Relaxed structures from a DFT study of an adlayer of SiF on Mo(110)

They can include metastable forms and reference structures, such as a clean host or a free molecule. Learned potentials proposed many of the starting structures, and made any amorphous part.

A slab (F10Mo64Si10), relaxed in rev-vdW-DF2 with the first 32 atoms held:
84
Lattice="10.9074 0 0 -3.6358 10.2836 0 0 0 25" pbc="T T F"
Mo 0 0 6
Mo 2.727 0 6
Mo 5.454 0 6
Mo 8.181 0 6
Mo -0.909 2.571 6
Mo 1.818 2.571 6
Mo 4.545 2.571 6
Mo 7.272 2.571 6
Mo -1.818 5.142 6
Mo 0.909 5.142 6
Mo 3.636 5.142 6
Mo 6.363 5.142 6
Mo -2.727 7.713 6
Mo 0 7.713 6
Mo 2.727 7.713 6
Mo 5.454 7.713 6
Mo 0.909 1.285 8.226
Mo 3.636 1.285 8.226
Mo 6.363 1.285 8.226
Mo 9.089 1.285 8.226
Mo 0 3.856 8.226
Mo 2.727 3.856 8.226
Mo 5.454 3.856 8.226
Mo 8.181 3.856 8.226
Mo -0.909 6.427 8.226
Mo 1.818 6.427 8.226
Mo 4.545 6.427 8.226
Mo 7.272 6.427 8.226
Mo -1.818 8.998 8.226
Mo 0.909 8.998 8.226
Mo 3.636 8.998 8.226
Mo 6.363 8.998 8.226
Mo 5.466 0.018 10.438
Mo 10.899 0 10.439
Mo -0.891 2.559 10.4
Mo 3.638 5.134 10.439
Mo 6.345 5.155 10.4
Mo -0.015 7.692 10.434
Mo 2.731 -0.001 10.455
Mo 1.828 2.571 10.5
Mo 4.526 2.566 10.458
Mo 7.282 2.586 10.473
Mo 9.073 5.119 10.461
Mo 0.945 5.154 10.468
Mo 2.725 7.717 10.455
Mo 5.451 7.722 10.5
Mo -2.728 7.751 10.468
Mo 4.546 10.265 10.458
Mo 9.099 1.321 12.617
Mo -0.069 3.881 12.604
Mo 5.484 3.878 12.617
Mo 7.318 6.371 12.604
Mo 0.895 8.979 12.599
Mo 0.931 1.24 12.686
Mo 3.648 1.262 12.72
Mo 6.364 1.288 12.712
Mo 8.183 3.86 12.659
Mo -0.935 6.39 12.709
Mo 1.824 6.412 12.683
Mo 4.495 6.434 12.686
Mo -1.834 8.999 12.683
Mo 3.609 9.002 12.72
Mo 2.738 3.867 12.802
Mo 6.369 9.012 12.803
Si 8.133 0.26 14.532
Si -0.702 2.434 14.483
Si 4.806 2.613 14.532
Si 1.036 4.933 14.529
Si 6.164 5.292 14.483
Si 0.048 7.783 14.502
Si 7.942 7.763 14.529
Si 1.723 10.147 14.516
Si 2.106 2.175 14.609
Si 4.984 7.853 14.61
F 8.155 0.383 16.129
F -0.864 2.522 16.074
F 4.914 2.674 16.129
F 0.933 4.977 16.129
F 6.301 5.168 16.074
F 8.016 7.679 16.129
F 0.064 7.806 16.102
F 1.689 10.099 16.115
F 2.112 2.08 16.213
F 4.892 7.826 16.213

A slab (F10Mo64Si10), relaxed in rev-vdW-DF2 with the first 32 atoms held:
84
Lattice="10.9074 0 0 -3.6358 10.2836 0 0 0 25" pbc="T T F"
Mo 0 0 6
Mo 2.727 0 6
Mo 5.454 0 6
Mo 8.181 0 6
Mo -0.909 2.571 6
Mo 1.818 2.571 6
Mo 4.545 2.571 6
Mo 7.272 2.571 6
Mo -1.818 5.142 6
Mo 0.909 5.142 6
Mo 3.636 5.142 6
Mo 6.363 5.142 6
Mo -2.727 7.713 6
Mo 0 7.713 6
Mo 2.727 7.713 6
Mo 5.454 7.713 6
Mo 0.909 1.285 8.226
Mo 3.636 1.285 8.226
Mo 6.363 1.285 8.226
Mo 9.089 1.285 8.226
Mo 0 3.856 8.226
Mo 2.727 3.856 8.226
Mo 5.454 3.856 8.226
Mo 8.181 3.856 8.226
Mo -0.909 6.427 8.226
Mo 1.818 6.427 8.226
Mo 4.545 6.427 8.226
Mo 7.272 6.427 8.226
Mo -1.818 8.998 8.226
Mo 0.909 8.998 8.226
Mo 3.636 8.998 8.226
Mo 6.363 8.998 8.226
Mo 7.26 2.574 10.44
Mo -1.805 5.133 10.409
Mo 3.643 5.132 10.44
Mo -0.007 7.723 10.44
Mo 5.441 7.721 10.409
Mo -3.624 10.281 10.44
Mo 5.442 0.009 10.454
Mo 8.188 0.028 10.467
Mo 9.991 2.543 10.467
Mo 1.829 2.562 10.454
Mo 4.563 2.596 10.46
Mo 0.932 5.158 10.468
Mo 6.38 5.166 10.488
Mo 2.704 7.696 10.468
Mo 8.164 7.689 10.488
Mo -0.927 10.259 10.46
Mo 3.636 1.285 12.623
Mo -0.019 3.869 12.647
Mo 8.168 3.875 12.631
Mo -0.931 6.434 12.632
Mo 4.567 6.421 12.632
Mo 3.654 8.985 12.647
Mo 6.376 8.979 12.631
Mo 0.885 1.311 12.738
Mo 6.386 1.26 12.738
Mo 9.09 1.285 12.687
Mo 2.695 3.869 12.737
Mo 5.46 3.865 12.739
Mo 1.818 6.427 12.688
Mo 7.272 6.427 12.678
Mo -1.824 8.99 12.739
Mo 0.941 8.985 12.737
Si 2.785 0.092 14.54
Si 4.484 2.481 14.54
Si 7.292 2.697 14.536
Si -1.458 4.888 14.481
Si 3.739 5.205 14.535
Si -0.102 7.649 14.535
Si 5.093 7.968 14.481
Si 7.252 10.157 14.536
Si 1.179 3.025 14.585
Si 2.457 9.83 14.584
F 2.82 0.133 16.143
F 4.451 2.439 16.143
F 7.411 2.661 16.133
F -1.521 4.932 16.082
F 3.667 5.303 16.133
F -0.03 7.552 16.133
F 5.155 7.923 16.082
F 7.132 10.192 16.133
F 1.214 2.999 16.185
F 2.422 9.856 16.184

A slab (F10Mo64Si10), relaxed in rev-vdW-DF2 with the first 32 atoms held:
84
Lattice="10.9074 0 0 -3.6358 10.2836 0 0 0 25" pbc="T T F"
Mo 0 0 6
Mo 2.727 0 6
Mo 5.454 0 6
Mo 8.181 0 6
Mo -0.909 2.571 6
Mo 1.818 2.571 6
Mo 4.545 2.571 6
Mo 7.272 2.571 6
Mo -1.818 5.142 6
Mo 0.909 5.142 6
Mo 3.636 5.142 6
Mo 6.363 5.142 6
Mo -2.727 7.713 6
Mo 0 7.713 6
Mo 2.727 7.713 6
Mo 5.454 7.713 6
Mo 0.909 1.285 8.226
Mo 3.636 1.285 8.226
Mo 6.363 1.285 8.226
Mo 9.089 1.285 8.226
Mo 0 3.856 8.226
Mo 2.727 3.856 8.226
Mo 5.454 3.856 8.226
Mo 8.181 3.856 8.226
Mo -0.909 6.427 8.226
Mo 1.818 6.427 8.226
Mo 4.545 6.427 8.226
Mo 7.272 6.427 8.226
Mo -1.818 8.998 8.226
Mo 0.909 8.998 8.226
Mo 3.636 8.998 8.226
Mo 6.363 8.998 8.226
Mo 10.89 0.007 10.426
Mo -0.909 2.571 10.443
Mo 1.806 2.585 10.426
Mo 7.284 2.557 10.426
Mo -1.8 5.135 10.426
Mo 3.618 5.149 10.426
Mo 0.012 7.699 10.426
Mo 2.727 7.713 10.444
Mo 5.441 7.727 10.426
Mo 1.835 10.277 10.426
Mo 2.727 0 10.458
Mo 8.181 0 10.516
Mo 4.545 2.571 10.494
Mo 0.909 5.142 10.516
Mo 6.363 5.142 10.458
Mo -2.727 7.713 10.495
Mo 0.922 1.276 12.619
Mo 8.168 3.866 12.619
Mo 4.558 6.419 12.619
Mo 0.896 9.007 12.619
Mo 3.647 1.301 12.681
Mo 6.319 1.317 12.696
Mo 9.099 1.3 12.742
Mo -0.009 3.842 12.741
Mo 2.771 3.825 12.695
Mo 5.443 3.841 12.682
Mo 1.828 6.441 12.742
Mo 7.283 6.443 12.682
Mo -0.953 6.458 12.695
Mo -1.829 8.982 12.682
Mo 3.626 8.985 12.742
Mo 6.407 8.967 12.695
Si 0.133 0.011 14.51
Si 1.853 2.441 14.51
Si 7.234 2.703 14.51
Si 3.774 5.149 14.51
Si 8.959 5.129 14.51
Si 5.482 7.588 14.51
Si -0.034 7.842 14.51
Si 1.681 10.275 14.51
Si 8.18 0 14.583
Si 0.909 5.141 14.583
F 5.207 0.06 16.106
F 1.955 2.36 16.106
F 7.132 2.785 16.106
F 3.884 5.081 16.106
F 8.847 5.199 16.106
F 5.587 7.505 16.105
F -0.137 7.924 16.106
F -3.391 10.225 16.106
F 8.179 0.002 16.19
F 0.911 5.141 16.19

A slab (F10Mo64Si10), relaxed in rev-vdW-DF2 with the first 32 atoms held:
84
Lattice="10.9074 0 0 -3.6358 10.2836 0 0 0 25" pbc="T T F"
Mo 0 0 6
Mo 2.727 0 6
Mo 5.454 0 6
Mo 8.181 0 6
Mo -0.909 2.571 6
Mo 1.818 2.571 6
Mo 4.545 2.571 6
Mo 7.272 2.571 6
Mo -1.818 5.142 6
Mo 0.909 5.142 6
Mo 3.636 5.142 6
Mo 6.363 5.142 6
Mo -2.727 7.713 6
Mo 0 7.713 6
Mo 2.727 7.713 6
Mo 5.454 7.713 6
Mo 0.909 1.285 8.226
Mo 3.636 1.285 8.226
Mo 6.363 1.285 8.226
Mo 9.089 1.285 8.226
Mo 0 3.856 8.226
Mo 2.727 3.856 8.226
Mo 5.454 3.856 8.226
Mo 8.181 3.856 8.226
Mo -0.909 6.427 8.226
Mo 1.818 6.427 8.226
Mo 4.545 6.427 8.226
Mo 7.272 6.427 8.226
Mo -1.818 8.998 8.226
Mo 0.909 8.998 8.226
Mo 3.636 8.998 8.226
Mo 6.363 8.998 8.226
Mo -0.909 2.571 10.435
Mo 1.806 2.58 10.428
Mo 7.285 2.562 10.429
Mo -1.806 5.147 10.438
Mo 3.623 5.151 10.429
Mo -2.727 7.713 10.443
Mo -0.001 7.699 10.438
Mo 2.727 7.713 10.436
Mo 5.454 7.726 10.438
Mo 1.83 10.275 10.428
Mo 7.259 10.279 10.438
Mo 2.741 0.02 10.457
Mo 8.181 -0.001 10.505
Mo 4.545 2.571 10.516
Mo 0.908 5.143 10.505
Mo 6.349 5.122 10.457
Mo 0.917 1.289 12.628
Mo 8.174 3.852 12.628
Mo 4.543 6.419 12.628
Mo 0.909 9.007 12.628
Mo 3.647 1.3 12.696
Mo 6.324 1.313 12.676
Mo 9.107 1.303 12.719
Mo -0.015 3.838 12.718
Mo 2.766 3.829 12.676
Mo 5.444 3.843 12.695
Mo -0.922 6.435 12.746
Mo 1.829 6.449 12.719
Mo 7.286 6.448 12.658
Mo -1.833 8.977 12.66
Mo 3.623 8.978 12.717
Mo 6.374 8.989 12.746
Si 7.434 2.547 14.516
Si 1.66 2.594 14.516
Si 3.559 5.286 14.516
Si 8.562 5.35 14.535
Si 5.828 7.285 14.536
Si -0.368 8.135 14.535
Si -3.118 10.079 14.535
Si 1.892 10.142 14.516
Si 0.727 5.269 14.575
Si 4.72 10.157 14.576
F 1.788 2.507 16.112
F 7.305 2.634 16.112
F 3.684 5.193 16.112
F 8.574 5.342 16.135
F 5.816 7.294 16.136
F -0.357 8.129 16.135
F -3.127 10.087 16.135
F 1.767 10.233 16.112
F 0.686 5.297 16.18
F 4.763 10.126 16.18

A slab (F12Mo64Si12), relaxed in rev-vdW-DF2 with the first 32 atoms held:
88
Lattice="10.9074 0 0 -3.6358 10.2836 0 0 0 25" pbc="T T F"
Mo 0 0 6
Mo 2.727 0 6
Mo 5.454 0 6
Mo 8.181 0 6
Mo -0.909 2.571 6
Mo 1.818 2.571 6
Mo 4.545 2.571 6
Mo 7.272 2.571 6
Mo -1.818 5.142 6
Mo 0.909 5.142 6
Mo 3.636 5.142 6
Mo 6.363 5.142 6
Mo -2.727 7.713 6
Mo 0 7.713 6
Mo 2.727 7.713 6
Mo 5.454 7.713 6
Mo 0.909 1.285 8.226
Mo 3.636 1.285 8.226
Mo 6.363 1.285 8.226
Mo 9.089 1.285 8.226
Mo 0 3.856 8.226
Mo 2.727 3.856 8.226
Mo 5.454 3.856 8.226
Mo 8.181 3.856 8.226
Mo -0.909 6.427 8.226
Mo 1.818 6.427 8.226
Mo 4.545 6.427 8.226
Mo 7.272 6.427 8.226
Mo -1.818 8.998 8.226
Mo 0.909 8.998 8.226
Mo 3.636 8.998 8.226
Mo 6.363 8.998 8.226
Mo 0 0 10.433
Mo 2.733 0.009 10.433
Mo -0.902 2.579 10.433
Mo 4.539 2.562 10.433
Mo 7.272 2.571 10.433
Mo 0.903 5.133 10.433
Mo 3.636 5.142 10.433
Mo 6.369 5.15 10.433
Mo 0 7.713 10.433
Mo 2.733 7.721 10.433
Mo 8.175 7.704 10.433
Mo 4.539 10.275 10.433
Mo 5.454 0 10.507
Mo 1.818 2.571 10.507
Mo -1.818 5.142 10.507
Mo 5.454 7.713 10.507
Mo 9.09 1.286 12.598
Mo 5.454 3.856 12.598
Mo 1.818 6.427 12.598
Mo -1.818 8.998 12.598
Mo 0.905 1.28 12.73
Mo 3.636 1.285 12.707
Mo 6.367 1.291 12.73
Mo 0 3.856 12.706
Mo 2.73 3.861 12.731
Mo 8.177 3.852 12.731
Mo -0.905 6.433 12.73
Mo 4.541 6.422 12.73
Mo 7.272 6.427 12.707
Mo 0.906 8.994 12.731
Mo 3.636 8.998 12.707
Mo 6.366 9.003 12.731
Si 8.265 0.124 14.513
Si 9.897 2.459 14.513
Si 4.617 2.704 14.513
Si 6.274 5.021 14.513
Si 0.993 5.266 14.513
Si 2.626 7.6 14.513
Si -2.654 7.845 14.513
Si -0.998 10.163 14.513
Si 5.449 0.006 14.589
Si 1.81 2.574 14.589
Si 9.086 5.147 14.589
Si 5.447 7.715 14.589
F 8.287 0.155 16.113
F 9.88 2.424 16.113
F 4.643 2.732 16.113
F 6.253 4.989 16.113
F 1.015 5.297 16.113
F 2.609 7.566 16.113
F -2.628 7.873 16.113
F -1.02 10.132 16.113
F 5.449 0.007 16.192
F 1.809 2.573 16.193
F 9.086 5.149 16.193
F 5.446 7.714 16.192

A slab (F12Mo64Si12), relaxed in rev-vdW-DF2 with the first 32 atoms held:
88
Lattice="10.9074 0 0 -3.6358 10.2836 0 0 0 25" pbc="T T F"
Mo 0 0 6
Mo 2.727 0 6
Mo 5.454 0 6
Mo 8.181 0 6
Mo -0.909 2.571 6
Mo 1.818 2.571 6
Mo 4.545 2.571 6
Mo 7.272 2.571 6
Mo -1.818 5.142 6
Mo 0.909 5.142 6
Mo 3.636 5.142 6
Mo 6.363 5.142 6
Mo -2.727 7.713 6
Mo 0 7.713 6
Mo 2.727 7.713 6
Mo 5.454 7.713 6
Mo 0.909 1.285 8.226
Mo 3.636 1.285 8.226
Mo 6.363 1.285 8.226
Mo 9.089 1.285 8.226
Mo 0 3.856 8.226
Mo 2.727 3.856 8.226
Mo 5.454 3.856 8.226
Mo 8.181 3.856 8.226
Mo -0.909 6.427 8.226
Mo 1.818 6.427 8.226
Mo 4.545 6.427 8.226
Mo 7.272 6.427 8.226
Mo -1.818 8.998 8.226
Mo 0.909 8.998 8.226
Mo 3.636 8.998 8.226
Mo 6.363 8.998 8.226
Mo 5.464 0.015 10.437
Mo -0.891 2.559 10.425
Mo 1.823 2.577 10.449
Mo 7.268 2.564 10.448
Mo -1.813 5.149 10.449
Mo 3.631 5.136 10.449
Mo 6.346 5.154 10.424
Mo -0.011 7.698 10.437
Mo 5.458 7.719 10.449
Mo 7.267 10.277 10.449
Mo 4.532 2.569 10.477
Mo 0.921 5.143 10.478
Mo -2.73 7.725 10.478
Mo 2.718 7.719 10.454
Mo -0.9 10.277 10.454
Mo 4.547 10.271 10.478
Mo 8.182 3.857 12.6
Mo 0.91 8.999 12.618
Mo 0.963 1.247 12.654
Mo 3.661 1.278 12.715
Mo 6.384 1.317 12.683
Mo 9.111 1.309 12.695
Mo -0.014 3.827 12.699
Mo 2.73 3.857 12.749
Mo 5.47 3.885 12.693
Mo -0.93 6.398 12.683
Mo 1.79 6.435 12.715
Mo 7.248 6.404 12.698
Mo 4.49 6.465 12.655
Mo -1.802 8.975 12.715
Mo 3.62 9.02 12.716
Mo 6.361 9 12.748
Si 9.44 2.962 14.545
Si 6.916 4.746 14.544
Si 0.068 7.808 14.523
Si 1.752 10.192 14.522
Si 8.048 0.229 14.568
Si 1.975 2.344 14.551
Si 4.801 2.526 14.567
Si 0.641 5.197 14.57
Si 3.462 5.381 14.553
Si -2.59 7.481 14.569
Si 5.188 7.785 14.551
Si -3.355 10.201 14.551
F 1.889 2.367 16.148
F 9.47 2.94 16.145
F 6.887 4.767 16.144
F 5.237 7.715 16.149
F 0.132 7.903 16.123
F 1.686 10.104 16.123
F -3.409 10.276 16.149
F 8.138 0.282 16.167
F 4.82 2.628 16.166
F 0.618 5.094 16.17
F 3.55 5.358 16.151
F 8.227 7.426 16.169

A slab (F12Mo64Si12), relaxed in rev-vdW-DF2 with the first 32 atoms held:
88
Lattice="10.9074 0 0 -3.6358 10.2836 0 0 0 25" pbc="T T F"
Mo 0 0 6
Mo 2.727 0 6
Mo 5.454 0 6
Mo 8.181 0 6
Mo -0.909 2.571 6
Mo 1.818 2.571 6
Mo 4.545 2.571 6
Mo 7.272 2.571 6
Mo -1.818 5.142 6
Mo 0.909 5.142 6
Mo 3.636 5.142 6
Mo 6.363 5.142 6
Mo -2.727 7.713 6
Mo 0 7.713 6
Mo 2.727 7.713 6
Mo 5.454 7.713 6
Mo 0.909 1.285 8.226
Mo 3.636 1.285 8.226
Mo 6.363 1.285 8.226
Mo 9.089 1.285 8.226
Mo 0 3.856 8.226
Mo 2.727 3.856 8.226
Mo 5.454 3.856 8.226
Mo 8.181 3.856 8.226
Mo -0.909 6.427 8.226
Mo 1.818 6.427 8.226
Mo 4.545 6.427 8.226
Mo 7.272 6.427 8.226
Mo -1.818 8.998 8.226
Mo 0.909 8.998 8.226
Mo 3.636 8.998 8.226
Mo 6.363 8.998 8.226
Mo 8.196 0.011 10.445
Mo 1.834 2.536 10.444
Mo 7.256 2.566 10.445
Mo 3.648 5.149 10.427
Mo 6.352 5.149 10.443
Mo 9.08 5.151 10.387
Mo 0.011 7.722 10.444
Mo 5.438 0.011 10.481
Mo -0.9 2.584 10.479
Mo 4.545 2.585 10.485
Mo 0.889 5.12 10.462
Mo -2.722 7.732 10.456
Mo 2.723 7.694 10.45
Mo 5.444 7.733 10.473
Mo -0.918 10.28 10.471
Mo 7.262 10.275 10.468
Mo 2.672 3.903 12.601
Mo 8.204 3.885 12.599
Mo -0.901 6.385 12.614
Mo 7.292 6.418 12.637
Mo 3.62 9.027 12.644
Mo 0.858 1.318 12.667
Mo 6.384 1.27 12.708
Mo 9.074 1.304 12.718
Mo 0 3.859 12.669
Mo 5.456 3.861 12.736
Mo 1.833 6.407 12.699
Mo 4.554 6.417 12.715
Mo -1.818 8.979 12.683
Mo 0.921 8.974 12.714
Mo 3.632 1.263 12.78
Mo 6.41 8.976 12.791
Si 1.923 2.609 14.483
Si 7.444 2.72 14.528
Si 3.728 4.984 14.525
Si 8.765 5.38 14.48
Si 0.138 7.351 14.541
Si 2.77 7.797 14.527
Si 4.894 2.281 14.611
Si 5.972 7.164 14.583
Si -0.535 10.015 14.63
Si 4.394 10.258 14.558
Si 10.476 1.122 14.855
Si -3.059 9.329 14.918
F -0.693 2.077 16.13
F 1.964 2.656 16.086
F 7.53 2.791 16.124
F 3.651 5.003 16.123
F 8.797 5.336 16.076
F 0.063 7.233 16.137
F 2.862 7.825 16.125
F 4.817 2.203 16.209
F 5.795 7.063 16.17
F -0.336 10.111 16.223
F 4.325 10.194 16.161
F -2.827 8.437 16.251

A slab (F12Mo64Si12), relaxed in rev-vdW-DF2 with the first 32 atoms held:
88
Lattice="10.9074 0 0 -3.6358 10.2836 0 0 0 25" pbc="T T F"
Mo 0 0 6
Mo 2.727 0 6
Mo 5.454 0 6
Mo 8.181 0 6
Mo -0.909 2.571 6
Mo 1.818 2.571 6
Mo 4.545 2.571 6
Mo 7.272 2.571 6
Mo -1.818 5.142 6
Mo 0.909 5.142 6
Mo 3.636 5.142 6
Mo 6.363 5.142 6
Mo -2.727 7.713 6
Mo 0 7.713 6
Mo 2.727 7.713 6
Mo 5.454 7.713 6
Mo 0.909 1.285 8.226
Mo 3.636 1.285 8.226
Mo 6.363 1.285 8.226
Mo 9.089 1.285 8.226
Mo 0 3.856 8.226
Mo 2.727 3.856 8.226
Mo 5.454 3.856 8.226
Mo 8.181 3.856 8.226
Mo -0.909 6.427 8.226
Mo 1.818 6.427 8.226
Mo 4.545 6.427 8.226
Mo 7.272 6.427 8.226
Mo -1.818 8.998 8.226
Mo 0.909 8.998 8.226
Mo 3.636 8.998 8.226
Mo 6.363 8.998 8.226
Mo 1.817 2.575 10.443
Mo 4.553 2.575 10.41
Mo 9.085 5.138 10.43
Mo 0.894 5.155 10.442
Mo -0.908 10.271 10.45
Mo 0.013 0.025 10.456
Mo -0.906 2.57 10.453
Mo 7.265 2.558 10.47
Mo 6.372 5.143 10.487
Mo 3.645 5.15 10.455
Mo 0.018 7.724 10.468
Mo 2.719 7.71 10.451
Mo 5.436 7.708 10.451
Mo 8.178 7.716 10.452
Mo 1.828 10.27 10.466
Mo 4.559 10.273 10.458
Mo 3.656 1.296 12.616
Mo 2.735 3.868 12.622
Mo -0.98 6.423 12.643
Mo 6.422 8.994 12.628
Mo 0.946 1.285 12.704
Mo 6.337 1.296 12.661
Mo 9.09 1.277 12.73
Mo 0.019 3.844 12.7
Mo 8.23 3.828 12.684
Mo 5.429 3.861 12.732
Mo 1.788 6.394 12.719
Mo 4.476 6.448 12.7
Mo 7.229 6.429 12.72
Mo -1.8 8.981 12.694
Mo 0.922 9.01 12.746
Mo 3.629 9.024 12.737
Si 2.959 0.054 14.536
Si 3.948 2.824 14.523
Si 7.049 2.757 14.549
Si 8.825 5.351 14.539
Si -0.186 7.655 14.539
Si 5.513 7.855 14.523
Si -3.418 10.041 14.544
Si 7.709 0.266 14.59
Si -0.612 2.434 14.571
Si 1.451 4.724 14.559
Si 5.877 5.363 14.599
Si 2.632 7.723 14.561
F 3.005 0.133 16.138
F 4.005 2.814 16.121
F 8.903 5.31 16.137
F -0.228 7.564 16.138
F 5.529 7.988 16.121
F -3.485 9.981 16.144
F 7.749 0.129 16.186
F -0.691 2.513 16.168
F 7.105 2.848 16.151
F 1.428 4.753 16.159
F 5.774 5.248 16.196
F 2.676 7.714 16.16

A slab (F14Mo64Si14), relaxed in rev-vdW-DF2 with the first 32 atoms held:
92
Lattice="10.9074 0 0 -3.6358 10.2836 0 0 0 25" pbc="T T F"
Mo 0 0 6
Mo 2.727 0 6
Mo 5.454 0 6
Mo 8.181 0 6
Mo -0.909 2.571 6
Mo 1.818 2.571 6
Mo 4.545 2.571 6
Mo 7.272 2.571 6
Mo -1.818 5.142 6
Mo 0.909 5.142 6
Mo 3.636 5.142 6
Mo 6.363 5.142 6
Mo -2.727 7.713 6
Mo 0 7.713 6
Mo 2.727 7.713 6
Mo 5.454 7.713 6
Mo 0.909 1.285 8.226
Mo 3.636 1.285 8.226
Mo 6.363 1.285 8.226
Mo 9.089 1.285 8.226
Mo 0 3.856 8.226
Mo 2.727 3.856 8.226
Mo 5.454 3.856 8.226
Mo 8.181 3.856 8.226
Mo -0.909 6.427 8.226
Mo 1.818 6.427 8.226
Mo 4.545 6.427 8.226
Mo 7.272 6.427 8.226
Mo -1.818 8.998 8.226
Mo 0.909 8.998 8.226
Mo 3.636 8.998 8.226
Mo 6.363 8.998 8.226
Mo 8.209 0.005 10.443
Mo 10.899 0.004 10.444
Mo 1.833 2.557 10.443
Mo 3.632 5.145 10.449
Mo 9.073 5.127 10.413
Mo 0.034 7.713 10.433
Mo 2.725 7.701 10.421
Mo 5.43 0.015 10.487
Mo 4.534 2.571 10.464
Mo 7.236 2.568 10.479
Mo 9.972 2.572 10.461
Mo 0.902 5.119 10.47
Mo 6.364 5.17 10.469
Mo -2.731 7.747 10.48
Mo 5.463 7.735 10.459
Mo -0.921 10.276 10.457
Mo 0.873 1.308 12.588
Mo -0.959 6.424 12.57
Mo 3.598 9.001 12.614
Mo 6.432 1.237 12.697
Mo 9.12 1.265 12.723
Mo 0.006 3.823 12.694
Mo 8.219 3.845 12.72
Mo 2.728 3.87 12.697
Mo 5.425 3.856 12.712
Mo 1.796 6.416 12.746
Mo 7.289 6.419 12.682
Mo 4.51 6.492 12.656
Mo -1.808 8.967 12.652
Mo 0.884 8.981 12.707
Mo 3.671 1.26 12.798
Mo 6.466 8.996 12.835
Si 2.073 2.295 14.514
Si -1.472 5.006 14.523
Si 3.938 5.047 14.529
Si -0.076 7.508 14.509
Si 2.589 7.967 14.525
Si 4.615 10.034 14.532
Si 5.069 2.183 14.594
Si 7.681 2.342 14.592
Si 1.195 4.876 14.598
Si 6.688 4.938 14.568
Si 5.802 7.391 14.583
Si -0.499 10.066 14.712
Si -0.298 1.141 14.832
Si -2.89 9.376 14.983
F -0.545 2.084 16.121
F 2.163 2.35 16.12
F -1.58 5.036 16.117
F 3.882 5.04 16.126
F -0.125 7.397 16.108
F 2.649 7.911 16.12
F 4.532 10.01 16.137
F 4.947 2.311 16.182
F 7.755 2.422 16.188
F 1.219 4.936 16.198
F 6.639 4.857 16.17
F 5.533 7.436 16.162
F -2.865 8.328 16.221
F 0.075 10.11 16.221

A slab (F14Mo64Si14), relaxed in rev-vdW-DF2 with the first 32 atoms held:
92
Lattice="10.9074 0 0 -3.6358 10.2836 0 0 0 25" pbc="T T F"
Mo 0 0 6
Mo 2.727 0 6
Mo 5.454 0 6
Mo 8.181 0 6
Mo -0.909 2.571 6
Mo 1.818 2.571 6
Mo 4.545 2.571 6
Mo 7.272 2.571 6
Mo -1.818 5.142 6
Mo 0.909 5.142 6
Mo 3.636 5.142 6
Mo 6.363 5.142 6
Mo -2.727 7.713 6
Mo 0 7.713 6
Mo 2.727 7.713 6
Mo 5.454 7.713 6
Mo 0.909 1.285 8.226
Mo 3.636 1.285 8.226
Mo 6.363 1.285 8.226
Mo 9.089 1.285 8.226
Mo 0 3.856 8.226
Mo 2.727 3.856 8.226
Mo 5.454 3.856 8.226
Mo 8.181 3.856 8.226
Mo -0.909 6.427 8.226
Mo 1.818 6.427 8.226
Mo 4.545 6.427 8.226
Mo 7.272 6.427 8.226
Mo -1.818 8.998 8.226
Mo 0.909 8.998 8.226
Mo 3.636 8.998 8.226
Mo 6.363 8.998 8.226
Mo 0.015 0.012 10.42
Mo 1.814 2.552 10.415
Mo 3.641 5.147 10.437
Mo 6.347 5.145 10.448
Mo 9.078 5.154 10.448
Mo 5.443 7.71 10.425
Mo 2.734 0.003 10.471
Mo 5.449 -0.001 10.47
Mo 8.164 0.011 10.451
Mo 4.549 2.55 10.469
Mo 7.254 2.583 10.459
Mo 9.98 2.578 10.487
Mo 0.887 5.147 10.459
Mo -2.702 7.722 10.456
Mo 0.015 7.706 10.452
Mo 2.727 7.708 10.496
Mo 2.683 3.857 12.586
Mo 6.345 9.054 12.573
Mo 0.935 1.221 12.74
Mo 6.449 1.268 12.725
Mo 9.124 1.272 12.677
Mo 0.064 3.794 12.687
Mo 5.39 3.855 12.742
Mo 8.131 3.928 12.654
Mo -0.89 6.342 12.712
Mo 1.841 6.396 12.75
Mo 7.217 6.484 12.681
Mo -1.78 8.967 12.689
Mo 0.87 8.994 12.656
Mo 3.653 9.015 12.74
Mo 3.627 1.25 12.751
Mo 4.562 6.431 12.75
Si 7.794 2.402 14.546
Si 2.095 2.503 14.504
Si 3.47 5.002 14.513
Si 6.453 5.103 14.538
Si 0.288 7.412 14.548
Si 5.533 7.954 14.51
Si -3.297 9.905 14.537
Si -0.552 2.259 14.615
Si 4.966 2.265 14.618
Si -1.312 4.733 14.557
Si -2.41 7.42 14.557
Si 2.915 7.579 14.609
Si 0.491 10.131 14.874
Si 2.822 10.176 14.896
F 2.137 2.524 16.103
F 7.631 2.606 16.13
F 3.524 4.937 16.11
F 6.461 5.149 16.132
F 5.612 7.891 16.106
F -3.395 9.979 16.131
F -0.497 2.216 16.221
F 4.935 2.501 16.209
F -1.366 4.879 16.151
F -2.493 7.336 16.155
F 0.25 7.295 16.15
F 2.926 7.551 16.22
F -0.49 10.024 16.15
F 3.778 10.277 16.197
